Relaxed structures from a DFT study of interstitial C at the coincidence interface of B20 CoSi(001) with N-terminated TiN(111)

They can include metastable forms and reference structures, such as a clean host or a free molecule. Learned potentials proposed many of the starting structures, and made any amorphous part.

A slab (CCo72N60Si72Ti45, net moment 2 μB), relaxed in r2SCAN with the first 54 atoms held:
250
Lattice="8.7644 0 0 -4.3822 13.1466 0 0 0 33.54" pbc="T T F"
Ti 0.09 1.75 12.358
Ti 4.493 4.379 12.439
Ti 5.977 6.956 12.363
Ti 0.124 12.297 12.391
Ti 3.074 1.722 12.526
Ti 6.015 1.684 12.485
Ti -1.369 4.309 12.524
Ti 1.597 4.384 12.499
Ti 3.064 6.923 12.493
Ti 0.034 7.047 12.517
Ti 1.582 9.596 12.526
Ti 4.477 9.56 12.533
Ti -2.784 12.291 12.535
Ti -1.312 9.662 12.608
Ti 3.059 12.15 12.653
N 1.532 2.603 13.435
N 5.948 5.239 13.408
N 1.576 13.132 13.424
N 3.077 0.031 13.474
N 4.574 2.638 13.506
N 7.462 2.602 13.509
N 3.011 5.203 13.504
N 0.084 5.272 13.478
N 4.559 7.703 13.53
N 0.142 0.105 13.58
N -1.406 7.953 13.558
N 3.033 10.432 13.644
N 0.186 10.664 13.57
N 1.567 7.877 13.677
N -2.846 10.471 13.704
Co 2.188 0.262 15.104
Si 5.294 2.733 15.118
Si 1.304 2.799 15.143
Si 5.327 7.133 15.095
Co -2.133 9.058 15.113
Co 2.132 9.245 15.105
Si 0.887 11.247 15.142
Co 6.234 0.248 15.21
Si -0.209 4.94 15.222
Co 2.172 4.979 15.244
Co 6.237 5.01 15.233
Si 1.281 7.085 15.272
Si -3.098 11.272 15.275
Si 8.546 0.301 15.36
Co 7.627 2.656 15.5
Co 3.392 11.308 16.004
Si 4.17 0.264 16.083
Si 4.188 4.735 16.123
Si -0.113 9.065 16.114
Si 4.215 9.076 16.132
Co -0.956 6.961 16.166
Co 3.294 2.582 16.253
Co 3.347 6.999 16.317
Co -1.056 11.274 16.318
C 5.953 5.271 5.065
N 5.964 5.288 6.26
N 0.127 0.011 6.52
N 3.034 0.016 6.517
N 5.964 0.014 6.512
N 1.58 2.67 6.509
N 4.515 2.656 6.522
N 7.408 2.656 6.521
N 0.094 5.317 6.537
N 3.066 5.317 6.535
N 1.582 7.931 6.531
N -2.802 10.529 6.548
N 0.12 10.544 6.537
N 3.044 10.541 6.543
N -1.335 7.9 6.559
N 4.497 7.901 6.562
Ti 1.578 0.944 7.276
Ti 4.496 0.907 7.279
Ti 7.433 0.91 7.28
Ti 0.12 3.579 7.282
Ti 3.039 3.579 7.283
Ti 1.579 6.221 7.302
Ti -2.805 8.829 7.336
Ti 0.134 8.845 7.322
Ti 3.031 8.846 7.333
Ti -1.344 11.449 7.309
Ti 4.505 11.448 7.325
Ti 1.583 11.453 7.31
Ti 5.96 3.401 7.41
Ti -1.242 6.277 7.432
Ti 4.4 6.272 7.434
N 0.122 1.741 8.81
N 3.04 1.744 8.811
N 5.962 1.761 8.761
N -1.358 4.385 8.779
N 1.581 4.364 8.809
N 4.515 4.392 8.778
N 0.118 7.008 8.802
N 3.037 7.007 8.799
N 5.968 6.991 8.8
N 1.578 9.632 8.849
N -2.803 12.253 8.841
N 0.118 12.259 8.822
N 3.048 12.258 8.825
N -1.338 9.635 8.851
N 4.504 9.633 8.85
Ti 5.989 0.026 9.939
Ti 1.579 2.618 9.915
Ti 7.437 2.648 9.931
Ti 5.963 5.277 9.925
Ti -1.356 13.144 9.937
Ti 4.486 2.638 9.969
Ti 0.117 5.244 10.002
Ti 3.034 5.238 9.967
Ti -1.346 7.932 9.988
Ti 1.586 7.868 10.005
Ti 4.496 7.906 10.01
Ti -2.807 10.499 10.023
Ti 0.129 10.526 9.972
Ti 3.05 10.501 10.017
Ti -4.266 13.115 9.984
N 5.969 3.489 11.148
N 1.592 0.858 11.188
N 4.507 0.892 11.165
N 7.423 0.861 11.153
N 0.113 3.504 11.152
N 3.033 3.49 11.179
N -1.322 6.138 11.165
N 1.558 6.137 11.208
N 4.485 6.106 11.168
N -2.796 8.784 11.233
N 0.112 8.784 11.244
N -1.349 11.396 11.213
N 1.608 11.38 11.203
N 3.033 8.734 11.255
N 4.496 11.372 11.269
Co 1.007 1.595 17.076
Co 5.558 1.697 17.28
Si 6.506 3.892 17.303
Si 1.959 3.914 17.408
Co 1.143 6.014 17.409
Si -2.33 8.254 17.446
Co -3.236 10.38 17.394
Co 1.186 10.422 17.413
Si 2.045 12.642 17.382
Si -2.402 12.691 17.405
Co 5.55 6.049 17.46
Si 2.024 8.309 17.489
Si 7.748 1.696 18.06
Si -0.957 6.026 18.233
Si 3.407 1.667 18.256
Co 4.328 3.821 18.327
Si 3.412 6.058 18.331
Si -0.956 10.438 18.341
Si 3.385 10.485 18.255
Co -0.092 12.607 18.333
Co 4.274 12.584 18.308
Co -0.116 3.782 18.351
Co -0.088 8.191 18.352
Co 4.299 8.22 18.369
Co 6.48 0.381 19.542
Co 2.059 0.377 19.566
Si 1.199 2.48 19.608
Si 5.617 2.483 19.591
Co 2.075 4.725 19.586
Co 6.479 4.724 19.556
Co -2.3 9.124 19.611
Co 2.081 9.141 19.622
Si -3.174 11.277 19.647
Si 1.219 11.288 19.648
Si 1.216 6.874 19.664
Si 5.61 6.881 19.668
Si 8.596 0.329 20.431
Si 4.223 0.323 20.451
Co 3.343 2.546 20.48
Co 7.721 2.56 20.488
Si -0.153 4.688 20.463
Si 4.228 4.682 20.465
Co -1.026 6.92 20.52
Co 3.353 6.929 20.529
Si -0.158 9.072 20.488
Si 4.22 9.088 20.484
Co -1.028 11.325 20.523
Co 3.353 11.329 20.51
Co 1.157 1.634 21.777
Co 5.55 1.633 21.765
Si 2.032 3.865 21.833
Si 6.419 3.866 21.84
Co 1.162 6.009 21.799
Co 5.546 6.003 21.79
Si -2.346 8.256 21.849
Co -3.222 10.404 21.793
Co 1.159 10.408 21.793
Si -2.354 12.646 21.832
Si 2.037 12.651 21.827
Si 2.034 8.258 21.851
Si 3.406 1.684 22.636
Si 7.787 1.683 22.639
Co -0.108 3.823 22.706
Co 4.273 3.822 22.7
Si -0.975 6.061 22.656
Si 3.408 6.061 22.658
Co -0.107 8.21 22.715
Co 4.275 8.21 22.713
Si -0.979 10.453 22.659
Si 3.404 10.455 22.654
Co -0.106 12.598 22.698
Co 4.274 12.599 22.699
Co 2.094 0.376 23.975
Co 6.475 0.375 23.977
Si 1.203 2.509 24.048
Si 5.585 2.508 24.045
Co 2.094 4.75 23.981
Co 6.475 4.752 23.982
Co -2.288 9.138 23.988
Co 2.093 9.141 23.986
Si 1.205 6.892 24.057
Si 5.586 6.892 24.055
Si -3.18 11.28 24.052
Si 1.203 11.282 24.053
Si 4.219 0.31 24.861
Si 8.6 0.31 24.862
Co 3.338 2.535 24.869
Co 7.719 2.536 24.871
Si -0.162 4.688 24.866
Si 4.221 4.688 24.865
Co -1.044 6.917 24.879
Co 3.339 6.917 24.878
Si -0.163 9.074 24.871
Si 4.219 9.074 24.869
Co -1.045 11.304 24.876
Co 3.338 11.303 24.875
Co 1.198 1.604 26.149
Co 5.58 1.605 26.149
Co 1.198 5.984 26.155
Co 5.58 5.984 26.155
Co -3.186 10.371 26.155
Co 1.197 10.371 26.154
Si 2.07 3.838 26.415
Si 6.452 3.838 26.416
Si -2.314 8.223 26.417
Si 2.068 8.223 26.418
Si -2.314 12.606 26.417
Si 2.069 12.607 26.415
Si 3.438 1.607 27.034
Si 7.82 1.607 27.034
Co -0.124 3.778 26.99
Co 4.258 3.778 26.989
Si -0.944 5.986 27.04
Si 3.438 5.986 27.039
Co -0.126 8.162 26.994
Co 4.256 8.162 26.993
Si -0.945 10.373 27.039
Si 3.437 10.372 27.038
Co -0.125 12.547 26.989
Co 4.256 12.546 26.989

A slab (CCo72N60Si72Ti45, net moment 1.4 μB), relaxed in r2SCAN with the first 54 atoms held:
250
Lattice="8.7644 0 0 -4.3822 13.1466 0 0 0 33.54" pbc="T T F"
Ti 0.09 1.75 12.358
Ti 4.493 4.379 12.439
Ti 5.977 6.956 12.363
Ti 0.124 12.297 12.391
Ti 3.074 1.722 12.526
Ti 6.015 1.684 12.485
Ti -1.369 4.309 12.524
Ti 1.597 4.384 12.499
Ti 3.064 6.923 12.493
Ti 0.034 7.047 12.517
Ti 1.582 9.596 12.526
Ti 4.477 9.56 12.533
Ti -2.784 12.291 12.535
Ti -1.312 9.662 12.608
Ti 3.059 12.15 12.653
N 1.532 2.603 13.435
N 5.948 5.239 13.408
N 1.576 13.132 13.424
N 3.077 0.031 13.474
N 4.574 2.638 13.506
N 7.462 2.602 13.509
N 3.011 5.203 13.504
N 0.084 5.272 13.478
N 4.559 7.703 13.53
N 0.142 0.105 13.58
N -1.406 7.953 13.558
N 3.033 10.432 13.644
N 0.186 10.664 13.57
N 1.567 7.877 13.677
N -2.846 10.471 13.704
Co 2.188 0.262 15.104
Si 5.294 2.733 15.118
Si 1.304 2.799 15.143
Si 5.327 7.133 15.095
Co -2.133 9.058 15.113
Co 2.132 9.245 15.105
Si 0.887 11.247 15.142
Co 6.234 0.248 15.21
Si -0.209 4.94 15.222
Co 2.172 4.979 15.244
Co 6.237 5.01 15.233
Si 1.281 7.085 15.272
Si -3.098 11.272 15.275
Si 8.546 0.301 15.36
Co 7.627 2.656 15.5
Co 3.392 11.308 16.004
Si 4.17 0.264 16.083
Si 4.188 4.735 16.123
Si -0.113 9.065 16.114
Si 4.215 9.076 16.132
Co -0.956 6.961 16.166
Co 3.294 2.582 16.253
Co 3.347 6.999 16.317
Co -1.056 11.274 16.318
N 0.122 0.02 6.531
N 3.042 0.025 6.529
N 5.964 0.024 6.524
N 1.582 2.661 6.504
N 4.502 2.661 6.503
N 7.426 2.661 6.5
N 0.123 5.304 6.514
N 3.039 5.303 6.512
N 5.963 5.305 6.503
N -1.339 7.934 6.531
N 1.583 7.93 6.54
N 4.499 7.933 6.536
N -2.802 10.549 6.549
N 0.122 10.549 6.544
N 3.043 10.546 6.552
Ti 1.579 0.946 7.275
Ti 4.505 0.943 7.272
Ti 7.427 0.946 7.271
Ti 0.122 3.581 7.26
Ti 3.042 3.582 7.263
Ti 5.963 3.582 7.252
Ti -1.34 6.211 7.279
Ti 1.58 6.209 7.294
Ti 4.503 6.207 7.279
Ti -2.804 8.829 7.311
Ti 0.122 8.829 7.309
Ti 3.042 8.831 7.323
Ti -1.34 11.455 7.306
Ti 1.583 11.458 7.309
Ti 4.502 11.454 7.323
N 0.121 1.744 8.816
N 3.042 1.745 8.82
N 5.964 1.741 8.814
N -1.342 4.372 8.8
N 1.583 4.37 8.813
N 4.5 4.38 8.802
N 0.119 7.014 8.837
N 3.034 7.011 8.837
N 5.969 7.016 8.82
N 0.123 12.251 8.841
N 3.046 12.251 8.844
N -1.337 9.64 8.859
N 1.577 9.632 8.869
N 4.504 9.639 8.858
N -2.802 12.255 8.854
Ti 3.028 -0.001 9.935
Ti 1.578 2.637 9.912
Ti 4.504 2.636 9.935
Ti 7.42 2.665 9.882
Ti 3.038 5.276 9.928
Ti 5.96 5.293 9.919
Ti 1.61 13.14 9.945
Ti 0.119 5.291 9.973
Ti -1.337 7.916 9.954
Ti 1.584 7.895 10.007
Ti 4.485 7.901 9.986
Ti -2.807 10.495 10.02
Ti 0.127 10.52 9.97
Ti 3.053 10.496 10.022
Ti -4.267 13.119 9.984
N 0.106 3.502 11.142
N 5.969 3.494 11.139
N 1.592 0.863 11.187
N 4.505 0.898 11.166
N 7.428 0.864 11.156
N 3.038 3.496 11.169
N -1.326 6.144 11.161
N 1.559 6.131 11.203
N 4.488 6.108 11.163
N -2.799 8.778 11.224
N 0.11 8.78 11.246
N -1.351 11.396 11.216
N 1.608 11.383 11.21
N 3.036 8.729 11.258
N 4.5 11.371 11.272
Co 1.008 1.595 17.075
Co 5.559 1.698 17.279
Si 6.507 3.893 17.303
Si 1.961 3.915 17.409
Co 1.144 6.014 17.411
Si -2.33 8.252 17.447
Co -3.234 10.378 17.393
Co 1.186 10.421 17.411
Si 2.045 12.641 17.379
Si -2.401 12.691 17.402
Co 5.551 6.048 17.462
Si 2.023 8.307 17.491
Si 7.749 1.698 18.058
Si -0.957 6.027 18.234
Si 3.409 1.667 18.254
Co 4.329 3.823 18.328
Si 3.413 6.059 18.332
Si -0.957 10.434 18.34
Si 3.385 10.482 18.253
Co -0.092 12.605 18.33
Co 4.275 12.583 18.303
Co -0.115 3.784 18.352
Co -0.089 8.188 18.355
Co 4.299 8.218 18.37
Co 6.479 0.381 19.536
Co 2.059 0.376 19.561
Si 1.2 2.481 19.604
Si 5.619 2.486 19.589
Co 2.076 4.727 19.588
Co 6.48 4.727 19.559
Co -2.3 9.121 19.616
Co 2.08 9.136 19.626
Si -3.175 11.274 19.643
Si 1.218 11.284 19.645
Si 1.214 6.872 19.669
Si 5.612 6.881 19.674
Si 4.224 0.323 20.444
Si 8.595 0.329 20.423
Co 3.345 2.549 20.474
Co 7.721 2.562 20.484
Si -0.152 4.689 20.466
Si 4.232 4.685 20.467
Co -1.024 6.918 20.534
Co 3.355 6.927 20.533
Si -0.159 9.067 20.491
Si 4.219 9.085 20.485
Co -1.029 11.321 20.518
Co 3.351 11.324 20.502
Co 1.158 1.637 21.767
Co 5.554 1.635 21.757
Si 2.034 3.864 21.83
Si 6.426 3.869 21.846
Co 1.161 6.008 21.81
Co 5.555 6.005 21.802
Co -3.219 10.402 21.79
Co 1.156 10.405 21.79
Si -2.354 12.648 21.818
Si 2.036 12.651 21.816
Si -2.348 8.253 21.855
Si 2.029 8.252 21.854
Si 3.411 1.683 22.621
Si 7.789 1.68 22.629
Si 3.397 10.452 22.645
Co -0.107 3.821 22.713
Co 4.28 3.823 22.701
Si -0.972 6.057 22.685
Si 3.412 6.062 22.66
Co -0.116 8.197 22.735
Co 4.274 8.211 22.719
Si -0.983 10.451 22.654
Co -0.105 12.596 22.686
Co 4.269 12.596 22.681
Co 2.1 0.375 23.957
Co 6.482 0.37 23.967
Si 1.215 2.507 24.032
Si 5.596 2.506 24.038
Co 2.108 4.745 23.976
Co 6.488 4.749 24.008
Co -2.298 9.14 24.006
Co 2.082 9.137 23.986
Si -3.176 11.296 24.023
Si 1.203 11.285 24.045
Si 1.205 6.88 24.066
Si 5.593 6.891 24.067
Si 4.224 0.315 24.844
Si 8.606 0.301 24.843
Co 3.355 2.529 24.848
Co 7.728 2.526 24.866
Si -0.153 4.671 24.888
Si 4.226 4.68 24.866
Co 3.342 6.92 24.886
Si -0.154 9.092 24.852
Si 4.193 9.087 24.859
Co -1.04 11.324 24.86
Co 3.334 11.306 24.874
Co -1.025 6.892 24.984
Co 1.201 1.595 26.123
Co 5.587 1.595 26.138
Co -3.233 10.448 26.141
Co 1.255 5.947 26.157
Co 5.554 6.002 26.193
Co 1.187 10.371 26.161
Si -2.361 8.476 26.292
Si 2.116 3.789 26.401
Si 6.486 3.793 26.441
Si 2.053 8.223 26.417
Si -2.302 12.632 26.419
Si 2.071 12.603 26.419
Si 3.442 1.617 27.023
Si 7.805 1.563 27.02
Co -0.072 3.655 27.004
Co 4.284 3.769 26.985
Si 3.421 5.967 27.049
Co -0.145 8.197 26.977
Co 4.224 8.175 26.986
Si -0.951 10.46 27.048
Co -0.117 12.581 26.982
Co 4.257 12.554 26.986
C -1.741 6.97 27.05
Si 3.411 10.402 27.055
Si -0.536 5.729 27.419

A slab (CCo72N60Si72Ti45, net moment 2 μB), relaxed in r2SCAN with the first 54 atoms held:
250
Lattice="8.7644 0 0 -4.3822 13.1466 0 0 0 33.54" pbc="T T F"
Ti 0.09 1.75 12.358
Ti 4.493 4.379 12.439
Ti 5.977 6.956 12.363
Ti 0.124 12.297 12.391
Ti 3.074 1.722 12.526
Ti 6.015 1.684 12.485
Ti -1.369 4.309 12.524
Ti 1.597 4.384 12.499
Ti 3.064 6.923 12.493
Ti 0.034 7.047 12.517
Ti 1.582 9.596 12.526
Ti 4.477 9.56 12.533
Ti -2.784 12.291 12.535
Ti -1.312 9.662 12.608
Ti 3.059 12.15 12.653
N 1.532 2.603 13.435
N 5.948 5.239 13.408
N 1.576 13.132 13.424
N 3.077 0.031 13.474
N 4.574 2.638 13.506
N 7.462 2.602 13.509
N 3.011 5.203 13.504
N 0.084 5.272 13.478
N 4.559 7.703 13.53
N 0.142 0.105 13.58
N -1.406 7.953 13.558
N 3.033 10.432 13.644
N 0.186 10.664 13.57
N 1.567 7.877 13.677
N -2.846 10.471 13.704
Co 2.188 0.262 15.104
Si 5.294 2.733 15.118
Si 1.304 2.799 15.143
Si 5.327 7.133 15.095
Co -2.133 9.058 15.113
Co 2.132 9.245 15.105
Si 0.887 11.247 15.142
Co 6.234 0.248 15.21
Si -0.209 4.94 15.222
Co 2.172 4.979 15.244
Co 6.237 5.01 15.233
Si 1.281 7.085 15.272
Si -3.098 11.272 15.275
Si 8.546 0.301 15.36
Co 7.627 2.656 15.5
Co 3.392 11.308 16.004
Si 4.17 0.264 16.083
Si 4.188 4.735 16.123
Si -0.113 9.065 16.114
Si 4.215 9.076 16.132
Co -0.956 6.961 16.166
Co 3.294 2.582 16.253
Co 3.347 6.999 16.317
Co -1.056 11.274 16.318
C 3.031 7.079 6.222
N 3.033 5.689 6.377
N 1.844 7.755 6.439
N 4.218 7.755 6.429
N 0.133 0.025 6.519
N 3.04 0.002 6.52
N 5.95 0.028 6.512
N 1.611 2.695 6.472
N 4.469 2.696 6.469
N 7.423 2.652 6.486
N -1.339 7.929 6.499
N -2.818 10.497 6.527
N 0.135 10.496 6.518
N 0.137 5.293 6.565
N 5.944 5.295 6.555
N 3.042 10.541 6.588
Ti 3.04 3.651 7.15
Ti 7.425 0.94 7.281
Ti 1.595 0.954 7.27
Ti 4.485 0.953 7.265
Ti 0.108 3.545 7.292
Ti 5.971 3.545 7.287
Ti -1.343 6.203 7.302
Ti -2.802 8.82 7.312
Ti 0.133 8.813 7.287
Ti -1.34 11.418 7.301
Ti 1.565 11.492 7.329
Ti 4.518 11.49 7.341
Ti 1.448 6.099 7.603
Ti 4.63 6.103 7.581
Ti 3.042 9.001 7.566
N -1.34 9.619 8.744
N 3.041 1.741 8.774
N 0.124 1.759 8.778
N 5.957 1.756 8.772
N -1.343 4.36 8.8
N 1.601 4.383 8.759
N 4.475 4.389 8.752
N 0.109 7.029 8.797
N 5.972 7.033 8.778
N 1.563 9.61 8.826
N 4.515 9.617 8.82
N -2.805 12.244 8.817
N 0.123 12.238 8.805
N 3.044 12.258 8.818
N 3.029 7.004 8.923
Ti 3.026 0.006 9.927
Ti 1.582 2.649 9.903
Ti 7.418 2.648 9.902
Ti 4.499 2.658 9.916
Ti 1.603 13.14 9.949
Ti 0.098 5.251 10.019
Ti 3.037 5.273 10.002
Ti 5.984 5.268 9.974
Ti -1.341 7.879 9.952
Ti 4.47 7.885 10.045
Ti -2.81 10.479 10
Ti 0.119 10.496 9.958
Ti -4.266 13.115 9.987
Ti 1.594 7.882 10.068
Ti 3.054 10.513 10.054
N 7.426 0.865 11.147
N 0.106 3.494 11.149
N 5.967 3.479 11.145
N 1.595 0.859 11.176
N 4.5 0.892 11.153
N 3.035 3.486 11.167
N -1.324 6.136 11.19
N 1.55 6.126 11.226
N 4.495 6.1 11.185
N -2.794 8.789 11.224
N 0.103 8.789 11.246
N -1.351 11.398 11.202
N 1.6 11.39 11.207
N 3.033 8.733 11.277
N 4.507 11.381 11.273
Co 1.007 1.595 17.076
Co 5.559 1.698 17.279
Si 6.506 3.893 17.302
Si 1.96 3.914 17.407
Co 1.143 6.014 17.408
Si -2.329 8.254 17.446
Co -3.235 10.38 17.393
Co 1.186 10.422 17.412
Si 2.046 12.642 17.381
Si -2.401 12.692 17.404
Co 5.55 6.05 17.46
Si 2.024 8.309 17.489
Si 7.749 1.697 18.059
Si -0.957 6.027 18.232
Si 3.408 1.667 18.255
Co 4.329 3.822 18.327
Si 3.412 6.059 18.331
Si -0.955 10.438 18.341
Si 3.386 10.485 18.254
Co -0.092 12.607 18.332
Co 4.275 12.584 18.307
Co -0.115 3.783 18.35
Co -0.087 8.191 18.352
Co 4.299 8.22 18.369
Co 6.48 0.382 19.541
Co 2.06 0.377 19.565
Si 1.199 2.481 19.608
Si 5.617 2.484 19.591
Co 2.075 4.725 19.585
Co 6.479 4.724 19.555
Co -2.299 9.125 19.611
Co 2.082 9.142 19.622
Si -3.173 11.278 19.647
Si 1.22 11.288 19.648
Si 1.216 6.874 19.664
Si 5.61 6.881 19.668
Si 4.223 0.324 20.45
Si 8.597 0.33 20.43
Co 3.343 2.546 20.479
Co 7.721 2.561 20.487
Si -0.153 4.689 20.462
Si 4.228 4.682 20.464
Co -1.026 6.921 20.52
Co 3.354 6.93 20.529
Si -0.157 9.072 20.487
Si 4.221 9.088 20.483
Co -1.027 11.326 20.523
Co 3.354 11.329 20.509
Co 1.157 1.635 21.776
Co 5.55 1.634 21.764
Si 2.032 3.866 21.832
Si 6.42 3.867 21.84
Co 1.163 6.01 21.799
Co 5.546 6.003 21.789
Si -2.345 8.256 21.848
Co -3.222 10.405 21.793
Co 1.159 10.409 21.793
Si -2.354 12.647 21.831
Si 2.038 12.652 21.826
Si 2.035 8.259 21.85
Si 3.406 1.684 22.636
Si 7.787 1.684 22.639
Co -0.108 3.823 22.705
Co 4.274 3.822 22.699
Si -0.974 6.062 22.656
Si 3.408 6.062 22.657
Co -0.107 8.211 22.715
Co 4.276 8.211 22.712
Si -0.978 10.453 22.658
Si 3.405 10.456 22.653
Co -0.105 12.599 22.698
Co 4.274 12.6 22.698
Co 2.094 0.376 23.974
Co 6.476 0.375 23.976
Si 1.204 2.51 24.047
Si 5.586 2.509 24.044
Co 2.095 4.751 23.98
Co 6.476 4.753 23.982
Co -2.288 9.139 23.987
Co 2.094 9.142 23.985
Si 1.205 6.892 24.056
Si 5.587 6.893 24.055
Si -3.18 11.28 24.051
Si 1.203 11.283 24.052
Si 4.219 0.311 24.861
Si 8.601 0.311 24.861
Co 3.339 2.536 24.869
Co 7.719 2.537 24.871
Si -0.162 4.689 24.866
Si 4.221 4.688 24.864
Co -1.043 6.917 24.878
Co 3.339 6.918 24.877
Si -0.163 9.075 24.871
Si 4.22 9.075 24.869
Co -1.044 11.305 24.875
Co 3.339 11.304 24.875
Co 1.198 1.605 26.149
Co 5.58 1.605 26.148
Co 1.198 5.985 26.155
Co 5.58 5.985 26.155
Co -3.185 10.372 26.154
Co 1.198 10.372 26.154
Si 2.07 3.838 26.414
Si 6.452 3.839 26.415
Si -2.314 8.224 26.417
Si 2.069 8.224 26.418
Si -2.313 12.607 26.416
Si 2.069 12.608 26.414
Si 3.438 1.608 27.033
Si 7.82 1.608 27.034
Co -0.124 3.779 26.989
Co 4.258 3.779 26.989
Si -0.944 5.987 27.039
Si 3.439 5.987 27.038
Co -0.125 8.163 26.993
Co 4.257 8.163 26.992
Si -0.945 10.374 27.038
Si 3.437 10.373 27.038
Co -0.125 12.548 26.988
Co 4.257 12.547 26.989
